Relaxed structures: Mg6FeO8

In Mg6FeO8, one O atom in 16 (5-fold site) was replaced by N or F. All runs used one cell of 30 atoms, in which the atoms and the lattice relaxed.

Mg6FeO8 (Fm-3m), spin-polarized, relaxed in PBEsol:
{"group": "Fm-3m", "cell": {"a": 8.353}, "sites": [["Fe", "4a", 0, 0, 0], ["Mg", "24d", 0, 0.25, 0.25], ["O", "8c", 0.25, 0.25, 0.25], ["O", "24e", 0, 0, 0.2273]]}

N substituting for O (5-fold site) in Mg6FeO8 (Fm-3m), 1 in 16, spin-polarized, relaxed in PBEsol:
{"group": "P4mm", "cell": {"a": 5.927, "c": 8.359}, "sites": [["Fe", "1a", 0, 0, 0.987], ["Fe", "1b", 0.5, 0.5, 0.498], ["Mg", "2c", 0, 0.5, 0.0006], ["Mg", "2c", 0, 0.5, 0.5001], ["Mg", "4d", 0.2464, 0.2464, 0.2499], ["Mg", "4d", 0.2525, 0.2525, 0.7505], ["N", "1a", 0, 0, 0.7782], ["O", "1a", 0, 0, 0.2318], ["O", "1b", 0.5, 0.5, 0.2739], ["O", "1b", 0.5, 0.5, 0.7262], ["O", "2c", 0, 0.5, 0.2506], ["O", "2c", 0, 0.5, 0.7499], ["O", "4d", 0.2282, 0.2282, 0.0003], ["O", "4d", 0.2746, 0.2746, 0.5]]}

N substituting for O (5-fold site) in Mg6FeO8 (Fm-3m), 1 in 16, spin-polarized, relaxed in r2SCAN (doubtful):
{"group": "P4mm", "cell": {"a": 5.91, "c": 8.434}, "sites": [["Fe", "1a", 0, 0, 0.9859], ["Fe", "1b", 0.5, 0.5, 0.4962], ["Mg", "2c", 0, 0.5, 0.0008], ["Mg", "2c", 0, 0.5, 0.5002], ["Mg", "4d", 0.2485, 0.2485, 0.2473], ["Mg", "4d", 0.2557, 0.2557, 0.7533], ["N", "1a", 0, 0, 0.7792], ["O", "1a", 0, 0, 0.2311], ["O", "1b", 0.5, 0.5, 0.2572], ["O", "1b", 0.5, 0.5, 0.7435], ["O", "2c", 0, 0.5, 0.2506], ["O", "2c", 0, 0.5, 0.7499], ["O", "4d", 0.2268, 0.2268, 0.0001], ["O", "4d", 0.2747, 0.2747, 0.5003]]}

N substituting for O (5-fold site) in Mg6FeO8 (Fm-3m), 1 in 16, spin-polarized, relaxed in HSE06:
{"group": "P4mm", "cell": {"a": 5.924, "c": 8.331}, "sites": [["Fe", "1a", 0, 0, 0.9861], ["Fe", "1b", 0.5, 0.5, 0.4976], ["Mg", "2c", 0, 0.5, 0.0006], ["Mg", "2c", 0, 0.5, 0.5001], ["Mg", "4d", 0.2452, 0.2452, 0.2525], ["Mg", "4d", 0.2528, 0.2528, 0.7481], ["N", "1a", 0, 0, 0.7793], ["O", "1a", 0, 0, 0.232], ["O", "1b", 0.5, 0.5, 0.2766], ["O", "1b", 0.5, 0.5, 0.7239], ["O", "2c", 0, 0.5, 0.2491], ["O", "2c", 0, 0.5, 0.7512], ["O", "4d", 0.2261, 0.2261, 0.9998], ["O", "4d", 0.2728, 0.2728, 0.5002]]}

F substituting for O (5-fold site) in Mg6FeO8 (Fm-3m), 1 in 16, spin-polarized, relaxed in PBEsol:
{"group": "P4mm", "cell": {"a": 5.919, "c": 8.395}, "sites": [["F", "1a", 0, 0, 0.7322], ["Fe", "1a", 0, 0, 0.0167], ["Fe", "1b", 0.5, 0.5, 0.5], ["Mg", "2c", 0, 0.5, 0.0005], ["Mg", "2c", 0, 0.5, 0.4994], ["Mg", "4d", 0.2508, 0.2508, 0.2541], ["Mg", "4d", 0.2572, 0.2572, 0.7486], ["O", "1a", 0, 0, 0.248], ["O", "1b", 0.5, 0.5, 0.2704], ["O", "1b", 0.5, 0.5, 0.7326], ["O", "2c", 0, 0.5, 0.2492], ["O", "2c", 0, 0.5, 0.7501], ["O", "4d", 0.225, 0.225, 0.9959], ["O", "4d", 0.2728, 0.2728, 0.5019]]}

F substituting for O (5-fold site) in Mg6FeO8 (Fm-3m), 1 in 16, spin-polarized, relaxed in r2SCAN (doubtful):
{"group": "P4mm", "cell": {"a": 5.935, "c": 8.436}, "sites": [["F", "1a", 0, 0, 0.7429], ["Fe", "1a", 0, 0, 0.0169], ["Fe", "1b", 0.5, 0.5, 0.4979], ["Mg", "2c", 0, 0.5, 0.4999], ["Mg", "2c", 0, 0.5, 0.9999], ["Mg", "4d", 0.2519, 0.2519, 0.2526], ["Mg", "4d", 0.2585, 0.2585, 0.7497], ["O", "1a", 0, 0, 0.2429], ["O", "1b", 0.5, 0.5, 0.2602], ["O", "1b", 0.5, 0.5, 0.7417], ["O", "2c", 0, 0.5, 0.2485], ["O", "2c", 0, 0.5, 0.7507], ["O", "4d", 0.227, 0.227, 0.9955], ["O", "4d", 0.2673, 0.2673, 0.502]]}
